Relaxed crystal structures

CaAsP2 (P-1), relaxed in HSE06:
{"group": "P-1", "cell": {"a": 5.661, "b": 5.753, "c": 5.784, "alpha": 69, "beta": 79.94, "gamma": 75.74}, "sites": [["Ca", "2i", 0.183, 0.1393, 0.1456], ["As", "2i", 0.3595, 0.6876, 0.8868], ["P", "2i", 0.097, 0.3016, 0.5957], ["P", "2i", 0.4882, 0.3056, 0.5135]]}

SrZrP2 (R-3m), relaxed in HSE06:
{"group": "R-3m", "cell": {"a": 3.919, "c": 20.643}, "sites": [["Sr", "3a", 0, 0, 0], ["Zr", "3b", 0, 0, 0.5], ["P", "6c", 0, 0, 0.2368]]}

SrHfP2 (R-3m), relaxed in HSE06:
{"group": "R-3m", "cell": {"a": 3.905, "c": 20.596}, "sites": [["Sr", "3a", 0, 0, 0], ["Hf", "3b", 0, 0, 0.5], ["P", "6c", 0, 0, 0.2363]]}

CaAs2P (P-1), relaxed in HSE06:
{"group": "P-1", "cell": {"a": 5.779, "b": 5.858, "c": 5.866, "alpha": 68.89, "beta": 80.14, "gamma": 75.71}, "sites": [["Ca", "2i", 0.187, 0.1446, 0.1472], ["As", "2i", 0.358, 0.6843, 0.8872], ["As", "2i", 0.1017, 0.2846, 0.6058], ["P", "2i", 0.5025, 0.3062, 0.5109]]}
